Relaxed point defects in CsGaSi2Sb4Se12 (P-42c)

Each is one defect in a periodic cell, named by the atoms that it adds and removes. Nearby atoms may have rearranged, and its site needn't be the most stable one. Unless it was free, the lattice is the bulk crystal's, which may come from another functional.

Se in place of one Ga atom (Cs4Ga3Sb16Se49Si8, charge +2, atomic moments summing to 0.5 μB), loosely relaxed in r2SCAN+rVV10:
80
Lattice="0 10.6888 -10.273 10.6888 0 -10.273 -10.6888 0 -10.273" pbc="T T T"
Se 1.659 9.595 -27.215
Ga 0.073 10.649 -25.714
Sb 2.362 7.823 -25.489
Se 4.233 9.408 -24.607
Se -1.073 9.073 -24.301
Cs -0.06 5.452 -23.194
Si 5.272 8.021 -23.127
Si -5.358 8.078 -23.125
Se 3.859 6.603 -22.042
Se 1.143 9.073 -21.999
Se 6.392 9.412 -21.693
Se -4.318 9.405 -21.592
Sb 2.422 3.001 -21.089
Sb -2.41 7.797 -20.761
Ga 0.026 10.686 -20.6
Sb 2.865 8.282 -20.295
Sb -7.527 8.072 -19.925
Se 1.288 1.154 -19.552
Sb -2.743 2.247 -19.532
Se 1.235 6.379 -19.524
Se 9.425 9.38 -19.526
Se -1.291 4.365 -19.289
Se -1.596 9.609 -19.169
Se 3.895 3.71 -19.06
Se 6.708 7.011 -19.059
Se -4.03 6.901 -18.898
Si 2.566 5.285 -18.032
Si 8.036 5.445 -18.032
Cs 5.122 10.643 -17.873
Si -7.98 5.171 -17.839
Si -2.632 5.457 -17.804
Se 6.599 3.973 -17.041
Se 4.015 6.737 -17.007
Se -1.62 1.017 -16.818
Se -6.594 6.664 -16.799
Se -4.013 3.981 -16.726
Se 1.518 9.61 -16.722
Se 1.218 4.211 -16.536
Se 9.387 6.499 -16.529
Se -1.237 6.557 -16.366
Sb 2.912 2.405 -15.687
Sb 7.784 8.385 -15.675
Sb -2.865 8.386 -15.484
Sb 8.222 2.939 -15.266
Sb 2.39 7.746 -15.21
Sb -2.322 2.803 -15.098
Se 6.299 1.317 -14.513
Se 4.235 9.401 -14.361
Se -4.262 1.246 -14.309
Se 1.164 1.558 -14.024
Se -6.786 4.037 -13.862
Se 3.854 4.108 -13.945
Se -3.932 6.628 -13.882
Se 6.764 6.701 -13.948
Se -1.052 9.085 -13.776
Si 5.336 2.691 -12.963
Cs 0.077 5.236 -12.861
Si -5.293 2.649 -12.837
Se 7.009 4.023 -12.103
Se 8.537 2.21 -11.78
Se -3.867 4.065 -11.765
Se 3.853 6.659 -11.767
Se -1.073 1.657 -11.695
Se 1.643 8.845 -11.626
Se -6.415 1.279 -11.383
Se 4.404 1.346 -11.383
Se 0.078 10.535 -10.874
Sb -2.49 7.645 -10.826
Sb 2.486 2.878 -10.483
Sb -2.831 2.414 -10.011
Se -1.271 4.373 -9.224
Se 1.375 6.301 -9.051
Se 1.661 1.055 -8.898
Se 4.128 3.747 -8.629
Cs -5.186 0.04 -7.684
Se -1.553 1.093 -6.519
Se 1.252 4.145 -6.142
Sb 2.804 2.282 -5.18
Ga -0.042 0.027 -4.97
Se 0.946 1.673 -3.495

Se in place of one Si atom (Cs4Ga4Sb16Se49Si7, charge +2), loosely relaxed in r2SCAN+rVV10:
80
Lattice="0 10.6888 -10.273 10.6888 0 -10.273 -10.6888 0 -10.273" pbc="T T T"
Se 1.666 9.54 -27.148
Ga 0.001 10.611 -25.807
Sb 2.443 7.752 -25.477
Se 4.316 9.4 -24.658
Se -0.994 9.04 -24.275
Cs -0.084 5.32 -23.241
Se 4.032 6.649 -22.114
Se 1.138 8.949 -21.767
Se -4.322 9.393 -21.682
Se 6.476 9.411 -21.714
Sb 2.171 2.803 -20.931
Sb -2.408 7.852 -20.828
Sb 3.334 8.409 -20.364
Sb -7.804 8.256 -20.313
Sb -2.754 2.401 -20.193
Se 1.101 7.175 -19.987
Se -1.089 4.303 -19.439
Se 1.565 1.019 -19.219
Se -1.698 9.672 -19.154
Se 3.668 3.985 -19.078
Se 9.074 9.47 -19.111
Se -3.953 6.773 -19.023
Se 6.486 6.849 -18.97
Cs -5.283 10.561 -18.054
Si -7.97 5.324 -17.973
Se 2.063 5.332 -17.964
Si -2.495 5.359 -17.98
Si 7.885 5.354 -17.972
Se 6.478 3.867 -16.964
Se -3.961 3.952 -16.924
Se 3.699 6.666 -16.868
Se -6.556 6.78 -16.928
Se -1.69 1.038 -16.816
Se 1.561 9.637 -16.762
Se -1.085 6.423 -16.537
Se 9.33 6.371 -16.525
Se 1.127 3.566 -16.023
Sb -2.756 8.31 -15.771
Sb 3.305 2.271 -15.607
Sb 7.821 8.297 -15.614
Sb 8.211 2.966 -15.206
Sb -2.41 2.847 -15.136
Sb 2.197 7.878 -15.034
Se 4.287 9.297 -14.389
Se -4.337 1.316 -14.273
Se 6.455 1.279 -14.25
Se 1.119 1.725 -14.205
Se -3.778 6.639 -14.032
Se -1.153 9.188 -14.005
Se -6.826 4.115 -13.905
Se 6.846 6.593 -13.892
Se 4 4.029 -13.845
Si -5.217 8.031 -12.962
Si 5.336 7.949 -12.854
Si -5.364 2.761 -12.821
Si 5.444 2.655 -12.729
Cs -0.074 5.36 -12.707
Se -3.853 4.129 -11.787
Se 3.909 6.56 -11.758
Se 9.504 1.482 -11.694
Se -1.023 1.652 -11.697
Se 1.079 8.94 -11.726
Se 6.87 4.061 -11.649
Se 4.3 1.277 -11.309
Se -6.399 1.419 -11.271
Sb 2.434 2.923 -10.484
Sb -2.473 7.712 -10.473
Ga -0.046 10.549 -10.315
Ga -0.015 0.084 -10.171
Sb -2.874 2.419 -10.069
Se -1.359 4.342 -9.154
Se 1.315 6.365 -9.166
Se 1.677 1.102 -8.836
Se 4.12 3.857 -8.736
Cs 5.421 0.133 -7.607
Se -1.605 1.228 -6.58
Se 1.305 4.282 -6.246
Sb 2.884 2.406 -5.363
Ga -0.038 0.127 -5.113
Se 1.063 1.736 -3.687

Se in place of one Si atom (Cs4Ga4Sb16Se49Si7, charge +1, atomic moments summing to 0.7 μB), relaxed in r2SCAN+rVV10:
80
Lattice="0 10.6888 -10.273 10.6888 0 -10.273 -10.6888 0 -10.273" pbc="T T T"
Se 1.648 9.526 -27.109
Ga 0.027 10.578 -25.677
Sb 2.515 7.776 -25.448
Se 4.429 9.415 -24.719
Se -1.073 8.962 -24.27
Cs -0.055 5.366 -23.217
Se 3.976 6.723 -22.141
Se 1.239 9.296 -22.08
Se -4.319 9.364 -21.681
Se 6.54 9.418 -21.731
Sb 2.144 2.773 -20.942
Sb -2.339 7.861 -20.866
Sb 3.083 8.496 -20.442
Sb -7.796 8.249 -20.323
Sb -2.763 2.409 -20.19
Se 1.123 6.956 -19.956
Se -1.061 4.284 -19.456
Se 1.59 0.968 -19.227
Se -1.64 9.711 -19.239
Se 3.641 3.987 -19.107
Se 9.062 9.448 -19.083
Se -3.878 6.784 -19.03
Se 6.443 6.831 -18.995
Si -7.955 5.337 -17.972
Si 7.829 5.342 -17.975
Si -2.449 5.351 -17.981
Cs -5.268 10.593 -18.037
Se 2.031 5.314 -17.947
Se -3.905 3.94 -16.925
Se 6.428 3.864 -16.947
Se -6.528 6.79 -16.944
Se 3.68 6.643 -16.821
Se 1.586 9.683 -16.764
Se -1.634 1.017 -16.738
Se -1.065 6.418 -16.51
Se 9.283 6.359 -16.545
Se 1.158 3.701 -16.043
Sb -2.756 8.293 -15.766
Sb 7.768 8.276 -15.636
Sb 3.12 2.164 -15.509
Sb 8.207 2.997 -15.223
Sb -2.359 2.852 -15.104
Sb 2.168 7.907 -15.029
Se 4.291 9.295 -14.394
Se -4.335 1.343 -14.28
Se 6.517 1.278 -14.225
Se -3.768 6.631 -14.015
Se -1.146 9.203 -14.018
Se 1.203 1.438 -13.918
Se -6.84 4.131 -13.888
Se 6.797 6.565 -13.912
Se 3.957 3.958 -13.814
Si 5.322 7.934 -12.852
Si -5.201 8.045 -12.944
Si -5.365 2.777 -12.821
Si 5.475 2.652 -12.731
Cs -0.05 5.321 -12.732
Se -3.897 4.166 -11.767
Se 3.885 6.541 -11.771
Se 9.499 1.467 -11.678
Se -1.103 1.734 -11.716
Se 1.057 8.927 -11.71
Se 6.887 4.084 -11.646
Se 4.392 1.274 -11.265
Se -6.389 1.43 -11.261
Sb 2.494 2.911 -10.511
Sb -2.476 7.689 -10.458
Ga 0.02 0.122 -10.314
Ga -0.068 10.532 -10.292
Sb -2.93 2.433 -10.061
Se 1.319 6.367 -9.161
Se -1.4 4.334 -9.135
Se 1.636 1.143 -8.865
Se 4.135 3.865 -8.723
Cs 5.408 0.09 -7.652
Se -1.628 1.246 -6.598
Se 1.317 4.299 -6.246
Sb 2.888 2.422 -5.35
Ga -0.055 0.144 -5.139
Se 1.042 1.744 -3.699

Se in place of one Sb atom (Cs4Ga4Sb15Se49Si8, charge +1), loosely relaxed in r2SCAN+rVV10:
80
Lattice="0 10.6888 -10.273 10.6888 0 -10.273 -10.6888 0 -10.273" pbc="T T T"
Se 1.532 9.473 -27.096
Sb 2.329 7.719 -25.406
Se 4.178 9.37 -24.56
Se -1.207 9.525 -24.153
Cs -0.081 5.107 -23.095
Si -5.32 8.033 -23.11
Si 5.291 8.001 -23.112
Se 0.634 8.826 -22.44
Se 3.739 6.563 -22.129
Se 6.302 9.328 -21.561
Se -4.251 9.393 -21.628
Sb 2.4 2.882 -20.785
Sb -2.472 7.68 -20.778
Ga -0.105 10.555 -20.804
Se 2.635 8.123 -20.646
Ga 0.038 0.019 -20.463
Sb -7.738 8.247 -20.233
Se 1.255 6.531 -19.56
Se -1.341 4.364 -19.388
Se -1.567 9.496 -19.221
Se 1.679 1.128 -19.068
Se 4.094 4.018 -19.137
Se 9.044 9.62 -19.114
Se -4.157 6.855 -18.955
Se 6.729 6.843 -18.939
Si 2.737 5.484 -18.068
Cs -5.316 10.643 -17.956
Cs 5.275 10.606 -18.033
Si -2.747 5.405 -17.913
Si 8.12 5.372 -17.901
Se 4.1 6.955 -17.01
Se 6.683 3.929 -16.884
Se -1.585 1.244 -16.822
Se -4.113 3.934 -16.835
Se -6.67 6.677 -16.842
Se 1.591 9.581 -16.79
Se 1.335 4.434 -16.603
Se -1.327 6.47 -16.471
Se 9.533 6.412 -16.395
Sb 2.973 2.547 -15.783
Sb -2.916 8.344 -15.586
Sb 7.912 8.29 -15.613
Ga 0.094 0.15 -15.485
Ga -0.004 10.661 -15.348
Sb 8.33 2.831 -15.173
Sb 2.442 7.812 -15.164
Sb -2.401 2.974 -15.114
Se 6.395 1.286 -14.352
Se -4.243 1.322 -14.264
Se 4.327 9.416 -14.324
Se 1.22 1.749 -14.099
Se 3.949 4.158 -13.967
Se -6.791 4.042 -13.851
Se -3.92 6.623 -13.874
Se 6.871 6.653 -13.898
Se -1.104 9.049 -13.922
Si 5.376 2.729 -12.9
Si -5.309 2.685 -12.773
Cs 0.078 5.4 -12.813
Se 6.845 4.097 -11.805
Se 3.924 6.617 -11.771
Se -1.116 1.715 -11.707
Se -3.886 4.111 -11.687
Se 9.581 1.626 -11.603
Se 1.179 9.098 -11.594
Se 4.323 1.316 -11.463
Se -6.372 1.295 -11.301
Sb 2.385 2.796 -10.573
Sb -2.375 7.824 -10.508
Sb -2.853 2.428 -9.959
Sb 7.776 2.449 -9.991
Se 1.706 0.728 -9.189
Se 1.337 6.333 -9.184
Se -1.218 4.299 -9.133
Se 4.023 3.707 -8.732
Si 2.659 5.214 -7.685
Se -1.588 1.048 -6.554
Se 1.268 4.104 -6.242
Sb 2.912 2.312 -5.306
Se 1.101 1.582 -3.653

Cs in place of one Se atom (Cs5Ga4Sb16Se47Si8, charge +1), relaxed in r2SCAN+rVV10:
80
Lattice="0 10.6888 -10.273 10.6888 0 -10.273 -10.6888 0 -10.273" pbc="T T T"
Se 1.694 9.357 -27.206
Ga 0.018 10.516 -25.959
Sb 2.393 7.824 -25.256
Se 4.308 9.482 -24.577
Se -1.267 9.155 -24.458
Cs -0.168 5.427 -23.142
Si 5.377 8.122 -23.081
Se 3.921 6.682 -22.077
Se 1.051 9.077 -22.115
Se -4.361 9.261 -21.643
Se 6.476 9.488 -21.594
Sb 2.402 2.972 -20.887
Sb -2.355 7.829 -20.758
Sb 2.812 8.368 -20.408
Sb -6.967 7.408 -19.699
Ga -0.608 0.649 -19.458
Se 1.237 6.462 -19.54
Se -1.371 4.335 -19.34
Se -1.606 9.731 -19.251
Se 4.106 4.019 -19.223
Se 9.813 8.956 -19.238
Se 1.719 1.182 -19.127
Se 6.643 6.789 -19.131
Se -3.908 6.991 -18.815
Si 2.687 5.415 -18.117
Cs 5.067 10.602 -17.958
Si -2.546 5.499 -17.782
Se -1.772 0.84 -17.16
Se 4.068 6.897 -17.058
Se 6.593 3.829 -17.028
Se -4.036 4.13 -16.703
Se -6.672 6.675 -16.746
Se 1.52 9.656 -16.742
Se 1.355 4.294 -16.646
Se 9.366 6.343 -16.576
Se -1.114 6.502 -16.316
Sb 2.918 2.35 -15.854
Sb 7.701 8.216 -15.839
Sb -2.764 8.368 -15.519
Sb -2.323 2.758 -15.332
Sb 2.397 7.76 -15.252
Sb 8.265 2.98 -15.204
Se -4.267 1.24 -14.425
Se 4.264 9.376 -14.353
Se 6.454 1.362 -14.254
Se 1.006 1.562 -14.339
Se 3.758 4.003 -14.005
Se 6.773 6.591 -14.019
Se -6.79 4.064 -13.916
Se -3.876 6.696 -13.859
Se -1.034 9.099 -13.768
Si -5.28 2.688 -12.938
Si 5.29 2.753 -12.867
Cs 0.075 5.091 -12.903
Si 5.286 7.907 -12.898
Se 3.687 6.58 -11.997
Se -1.085 1.658 -11.864
Se -3.797 4.08 -11.921
Se 6.656 4.266 -11.802
Cs 1.694 9.59 -11.64
Se 4.321 1.337 -11.368
Se -6.344 1.359 -11.385
Se 9.145 1.524 -11.173
Sb -2.401 7.725 -10.669
Ga 0.008 0.059 -10.45
Sb 2.475 2.948 -10.417
Sb -2.859 2.368 -10.164
Sb 7.346 2.765 -9.804
Se -1.265 4.223 -9.239
Se 1.405 6.183 -9.161
Se 1.569 1.072 -8.943
Se 4.085 3.602 -8.475
Si -2.684 5.293 -7.806
Cs -5.241 -0.001 -7.712
Si 2.676 5.181 -7.592
Se -1.593 1.096 -6.453
Se 1.211 4.177 -6.119
Sb 2.76 2.316 -5.216
Ga -0.03 0.049 -4.96
Se 0.932 1.699 -3.483

Cs in place of one Se atom (Cs5Ga4Sb16Se47Si8, charge +3), relaxed in r2SCAN+rVV10:
80
Lattice="0 10.6888 -10.273 10.6888 0 -10.273 -10.6888 0 -10.273" pbc="T T T"
Se 1.857 9.519 -27.318
Ga 0.078 10.575 -26.062
Sb 2.414 7.875 -25.433
Se -1.066 9.099 -24.558
Se 4.307 9.467 -24.64
Cs -0.137 5.425 -23.143
Si 5.346 8.094 -23.115
Se 3.877 6.656 -22.145
Se 1.026 9.043 -22.126
Se -4.289 9.405 -21.663
Se 6.429 9.479 -21.637
Sb 2.438 3.029 -20.936
Sb -2.378 7.88 -20.762
Sb 2.81 8.326 -20.443
Se 1.225 6.44 -19.572
Ga -0.602 0.634 -19.526
Sb -6.828 7.609 -19.495
Se -1.5 4.404 -19.396
Se 9.858 8.935 -19.35
Se 1.694 1.257 -19.176
Se 4.114 4.03 -19.229
Se -1.611 9.728 -19.208
Se 6.649 6.839 -19.124
Se -4.009 7.146 -18.777
Si 2.675 5.421 -18.14
Cs 5.078 10.528 -17.977
Si -2.694 5.479 -17.807
Se -1.769 0.792 -17.224
Se 6.619 3.866 -17.053
Se 4.057 6.886 -17.052
Se -6.581 6.508 -16.769
Se -4.105 4.054 -16.73
Se 1.3 4.345 -16.677
Se 1.507 9.607 -16.699
Se 9.389 6.343 -16.582
Se -1.239 6.577 -16.457
Sb 2.928 2.49 -15.846
Sb 7.765 8.223 -15.828
Sb -2.823 8.438 -15.49
Sb -2.34 2.707 -15.394
Sb 2.366 7.684 -15.253
Sb 8.242 3.004 -15.196
Se -4.258 1.187 -14.458
Se 1.022 1.586 -14.384
Se 6.372 1.413 -14.314
Se 4.218 9.29 -14.276
Se -6.789 4.026 -13.966
Se 3.717 4.125 -13.953
Se 6.87 6.624 -13.939
Se -3.913 6.685 -13.921
Se -1.036 9.063 -13.757
Si -5.258 2.662 -12.982
Cs -0.042 5.097 -12.996
Si 5.24 2.796 -12.898
Si 5.39 7.953 -12.835
Se -3.758 4.066 -12.01
Se -1.04 1.638 -11.862
Se 6.669 4.238 -11.824
Cs 1.676 9.559 -11.654
Se 3.923 6.606 -11.641
Se 4.265 1.334 -11.444
Se -6.314 1.381 -11.386
Se 9.115 1.495 -11.221
Sb -2.434 7.73 -10.715
Sb 2.402 2.865 -10.461
Ga 0.009 0.013 -10.436
Sb -2.788 2.44 -10.19
Sb 7.319 2.704 -9.854
Se -1.221 4.342 -9.304
Se 1.6 6.27 -9.101
Se 1.599 0.992 -8.936
Se 4.071 3.56 -8.545
Si -2.669 5.334 -7.834
Cs -5.122 0.317 -7.672
Si 2.658 5.024 -7.533
Se -1.573 1.128 -6.438
Se 1.182 4.063 -6.131
Sb 2.774 2.217 -5.196
Ga -0.054 0.029 -4.937
Se 0.932 1.687 -3.476

Cs in place of one Se atom (Cs5Ga4Sb16Se47Si8, charge -1), loosely relaxed in r2SCAN+rVV10:
80
Lattice="0 10.6888 -10.273 10.6888 0 -10.273 -10.6888 0 -10.273" pbc="T T T"
Se 1.562 9.615 -26.932
Sb 2.433 7.83 -25.323
Se 4.42 9.35 -24.609
Se -1.284 9.049 -24.246
Cs 0.06 5.262 -23.244
Si 5.319 7.994 -22.974
Se 0.961 8.96 -22.163
Se 3.835 6.67 -21.912
Se -4.472 9.383 -21.686
Se 6.496 9.346 -21.548
Sb -2.567 7.794 -20.952
Sb 3.274 9.082 -20.936
Ga 0.045 0.089 -20.464
Sb 2.513 3.107 -20.454
Sb -7.816 8.261 -20.287
Se -1.746 9.689 -19.395
Se -1.23 4.272 -19.32
Cs 0.754 7.192 -19.208
Se 6.674 6.799 -19.064
Se 9.078 9.688 -19.077
Se 1.603 1.174 -19.019
Se -4.069 6.817 -19.02
Se 4.423 3.352 -18.72
Si 2.693 4.751 -18.068
Si 8.044 5.36 -17.952
Si -2.686 5.351 -17.945
Cs -5.384 10.523 -17.949
Se 3.859 6.639 -17.192
Se -4.103 3.896 -16.914
Se -6.695 6.774 -16.902
Se 1.641 9.636 -16.873
Se -1.555 1.195 -16.659
Se 6.69 4.011 -16.708
Se 9.427 6.518 -16.533
Se -1.315 6.352 -16.41
Se 1.384 3.957 -16.314
Sb 7.713 8.334 -15.755
Sb -2.929 8.259 -15.554
Ga -0.01 10.656 -15.451
Sb 2.987 2.164 -15.419
Sb 2.354 7.673 -15.345
Ga -0.03 0.023 -15.189
Sb -2.511 2.939 -15.057
Se 4.164 9.331 -14.45
Se -4.419 1.317 -14.344
Se 6.584 1.324 -14.217
Se 4.028 4.069 -13.959
Se 6.69 6.643 -14.015
Se -1.068 9.056 -13.993
Se -6.904 4.087 -13.919
Se -3.82 6.613 -13.767
Se 1.193 1.499 -13.699
Si 5.215 7.991 -12.935
Si -5.518 2.628 -12.815
Si 5.56 2.833 -12.841
Cs -0.022 5.344 -12.834
Se -1.344 1.732 -11.827
Se 7.048 4.237 -11.814
Se 3.781 6.591 -11.826
Se -4.122 4.07 -11.711
Se 9.653 1.684 -11.65
Se 1.119 9.154 -11.631
Se -6.581 1.202 -11.461
Se 4.516 1.483 -11.334
Sb 2.466 2.968 -10.666
Ga -0.118 0.036 -10.635
Sb -2.237 7.808 -10.444
Sb -3.07 2.373 -10.031
Sb 7.835 2.464 -10.047
Se 1.58 1.045 -9.211
Se -1.361 4.172 -9.154
Se 1.233 6.389 -9.2
Se 4.009 3.878 -8.758
Cs 5.346 0.013 -7.729
Si 2.6 5.329 -7.705
Se -1.62 1.053 -6.615
Se 1.209 4.222 -6.273
Sb 2.87 2.396 -5.405
Sb -2.226 2.855 -4.908
Se 1.079 1.584 -3.77

Cs in place of one Se atom (Cs5Ga4Sb16Se47Si8, charge -3), relaxed in r2SCAN+rVV10:
80
Lattice="0 10.6888 -10.273 10.6888 0 -10.273 -10.6888 0 -10.273" pbc="T T T"
Se 1.556 9.551 -26.864
Sb 2.413 7.824 -25.163
Se 4.367 9.413 -24.404
Se -1.348 9.142 -24.274
Cs -0.083 5.316 -23.147
Si 5.494 8.076 -22.917
Se 1.038 9.002 -21.954
Se 4.034 6.668 -21.872
Se -4.303 9.197 -21.625
Se 6.639 9.511 -21.576
Sb -2.347 7.723 -20.778
Sb 2.277 2.716 -20.742
Ga 10.25 10.501 -20.479
Sb 2.787 8.275 -20.204
Sb -7.076 7.654 -19.992
Se 1.27 6.277 -19.535
Se 1.611 0.654 -19.371
Se -1.306 4.239 -19.335
Se -1.624 9.576 -19.161
Se 3.894 3.676 -18.954
Se -4.02 6.779 -19.004
Se 6.629 6.821 -18.991
Se 8.736 9.807 -18.635
Si -7.954 5.565 -18.143
Si 7.974 5.397 -17.996
Cs -5.409 10.649 -17.98
Si -2.68 5.338 -17.884
Si 2.612 5.327 -17.899
Cs 5.223 10.645 -17.944
Se 4.047 6.804 -16.955
Se 6.579 3.914 -16.922
Se 1.675 9.667 -16.901
Se -4.121 3.938 -16.809
Se -6.695 6.965 -16.803
Se -1.436 1.418 -16.673
Se 9.446 6.389 -16.557
Se 1.361 4.206 -16.363
Se -1.317 6.453 -16.436
Sb 1.792 7.313 -15.753
Sb 7.686 8.23 -15.791
Sb 2.892 2.127 -15.636
Sb -2.995 8.293 -15.62
Ga -0.073 0.049 -15.226
Sb 8.292 2.945 -15.234
Sb -2.426 3.088 -15.006
Se 4.759 9.318 -14.579
Se -4.253 1.37 -14.274
Se 6.543 1.278 -14.237
Se -1.15 9.21 -14.09
Se 3.927 3.945 -14.036
Se 6.979 6.486 -13.951
Se 1.177 1.561 -13.806
Se -6.88 4.107 -13.839
Se -3.769 6.665 -13.748
Si 5.453 7.906 -13.037
Si 5.387 2.677 -12.853
Si -5.378 2.718 -12.824
Cs -0.009 5.217 -12.785
Cs 1.98 9.501 -12.531
Se 3.839 6.548 -12.085
Se -1.25 1.602 -11.704
Se -4.005 4.123 -11.663
Se 6.732 4.141 -11.723
Se 9.512 1.711 -11.594
Se -6.413 1.265 -11.401
Se 4.329 1.305 -11.347
Sb 2.439 2.948 -10.587
Sb -1.922 8.188 -10.37
Ga -0.051 0.016 -10.333
Sb -2.962 2.415 -9.963
Sb 7.709 2.444 -9.973
Se 1.248 6.532 -9.309
Se -1.315 4.241 -9.154
Se 1.595 1.141 -8.971
Se 4.046 3.89 -8.765
Se -1.721 1.142 -6.659
Se 1.359 4.432 -6.315
Ga -0.035 0.036 -5.355
Sb 2.873 2.523 -5.441
Se 0.951 1.747 -3.901

Cs in place of one Se atom (Cs5Ga4Sb16Se47Si8, charge +2, atomic moments summing to 0.5 μB), loosely relaxed in r2SCAN+rVV10:
80
Lattice="0 10.6888 -10.273 10.6888 0 -10.273 -10.6888 0 -10.273" pbc="T T T"
Se 1.749 9.436 -27.252
Ga 0.047 10.552 -25.986
Sb 2.413 7.82 -25.37
Se 4.304 9.464 -24.634
Se -1.179 9.151 -24.48
Cs -0.126 5.455 -23.116
Si 5.357 8.102 -23.127
Se 3.903 6.663 -22.12
Se 1.069 9.076 -22.114
Se -4.338 9.307 -21.631
Se 6.429 9.485 -21.632
Sb 2.418 2.963 -20.901
Sb -2.374 7.818 -20.75
Sb 2.836 8.342 -20.422
Sb -6.979 7.608 -19.758
Se 1.238 6.46 -19.552
Ga -0.576 0.633 -19.513
Se -1.391 4.367 -19.395
Se 9.787 8.955 -19.278
Se 1.759 1.135 -19.174
Se 4.111 3.995 -19.221
Se -1.604 9.705 -19.236
Se 6.616 6.8 -19.127
Se -3.948 7.001 -18.815
Si 2.678 5.393 -18.136
Cs 5.091 10.603 -17.987
Si -2.573 5.484 -17.811
Se -1.737 0.851 -17.188
Se 4.056 6.87 -17.059
Se 6.601 3.878 -17.014
Se -4.033 4.078 -16.746
Se 1.325 4.279 -16.677
Se -6.594 6.587 -16.715
Se 1.521 9.655 -16.743
Se 9.377 6.372 -16.575
Se -1.146 6.512 -16.37
Sb 2.918 2.384 -15.858
Sb 7.736 8.251 -15.831
Sb -2.802 8.368 -15.566
Sb -2.303 2.741 -15.353
Sb 2.383 7.744 -15.276
Sb 8.257 3.001 -15.196
Se -4.243 1.214 -14.437
Se 4.256 9.361 -14.352
Se 6.435 1.38 -14.264
Se 1.022 1.571 -14.335
Se 3.752 4.044 -14.007
Se 6.816 6.621 -13.999
Se -6.778 4.04 -13.93
Se -3.899 6.678 -13.907
Se -1.095 9.129 -13.812
Si -5.263 2.661 -12.954
Si 5.267 2.768 -12.877
Cs 0.049 5.068 -12.95
Si 5.339 7.951 -12.897
Se -3.787 4.071 -11.946
Se 3.754 6.621 -11.907
Se -1.06 1.646 -11.84
Se 6.632 4.266 -11.795
Cs 1.658 9.66 -11.769
Se -6.333 1.344 -11.395
Se 4.274 1.344 -11.396
Se 9.201 1.556 -11.222
Sb -2.457 7.722 -10.7
Ga 0.019 0.031 -10.429
Sb 2.436 2.928 -10.435
Sb -2.82 2.415 -10.156
Sb 7.373 2.741 -9.839
Se -1.245 4.297 -9.256
Se 1.508 6.253 -9.13
Se 1.591 1.053 -8.928
Se 4.091 3.649 -8.533
Si -2.679 5.33 -7.808
Cs -5.15 0.119 -7.679
Si 2.68 5.138 -7.535
Se -1.61 1.144 -6.488
Se 1.198 4.15 -6.127
Sb 2.776 2.29 -5.222
Ga -0.067 0.062 -5.002
Se 0.91 1.721 -3.53

Cs in place of one Se atom (Cs5Ga4Sb16Se47Si8, charge +4, atomic moments summing to 0.6 μB), relaxed in r2SCAN+rVV10:
80
Lattice="0 10.6888 -10.273 10.6888 0 -10.273 -10.6888 0 -10.273" pbc="T T T"
Se 1.729 9.45 -27.316
Ga 0.04 10.562 -25.988
Sb 2.425 7.852 -25.422
Se 4.3 9.497 -24.681
Se -1.143 9.111 -24.5
Cs -0.105 5.46 -23.151
Si 5.311 8.143 -23.117
Se 3.87 6.681 -22.147
Se 1.021 9.05 -22.119
Se -4.259 9.376 -21.671
Se 6.386 9.547 -21.636
Sb 2.442 2.989 -20.92
Sb -2.344 7.859 -20.771
Sb 2.783 8.323 -20.42
Se 1.211 6.415 -19.577
Sb -6.76 7.615 -19.528
Ga -0.583 0.653 -19.427
Se -1.493 4.333 -19.389
Se 9.85 8.927 -19.315
Se 1.739 1.178 -19.164
Se 4.119 4.014 -19.229
Se 6.597 6.815 -19.197
Se -1.617 9.724 -19.218
Se -3.974 7.108 -18.789
Si 2.67 5.4 -18.147
Cs 5.037 10.541 -17.957
Si -2.685 5.43 -17.803
Se -1.775 0.791 -17.184
Se 6.64 3.929 -17.056
Se 4.06 6.863 -17.065
Se -6.56 6.539 -16.765
Se -4.117 4.04 -16.706
Se 1.303 4.307 -16.688
Se 9.387 6.461 -16.678
Se 1.516 9.614 -16.71
Se -1.233 6.534 -16.453
Sb 2.934 2.461 -15.854
Sb 7.705 8.249 -15.8
Sb -2.818 8.414 -15.526
Sb -2.353 2.708 -15.348
Sb 2.382 7.689 -15.27
Sb 8.273 3.019 -15.22
Se -4.284 1.179 -14.459
Se 1.05 1.556 -14.353
Se 6.405 1.424 -14.322
Se 4.249 9.271 -14.276
Se 3.739 4.114 -13.982
Se 6.865 6.584 -13.965
Se -6.799 4.031 -13.932
Se -3.892 6.73 -13.85
Se -1.051 9.068 -13.798
Si -5.263 2.654 -12.973
Cs 0.017 5.089 -12.994
Si 5.253 2.796 -12.903
Si 5.415 7.924 -12.837
Se -3.758 4.073 -12.026
Se -1.034 1.641 -11.868
Se 6.701 4.219 -11.819
Cs 1.681 9.561 -11.689
Se 3.957 6.57 -11.648
Se 4.252 1.35 -11.448
Se -6.315 1.361 -11.39
Se 9.091 1.397 -11.156
Sb -2.493 7.786 -10.731
Sb 2.399 2.889 -10.452
Ga 0.008 0.023 -10.432
Sb -2.776 2.465 -10.202
Sb 7.273 2.685 -9.834
Se -1.211 4.388 -9.345
Se 1.653 6.293 -9.121
Se 1.592 1.014 -8.933
Se 4.069 3.574 -8.532
Si -2.66 5.368 -7.879
Cs -5.085 0.32 -7.691
Si 2.675 5.054 -7.523
Se -1.566 1.141 -6.467
Se 1.167 4.134 -6.127
Sb 2.735 2.261 -5.187
Ga -0.049 0.042 -4.961
Se 0.904 1.691 -3.466
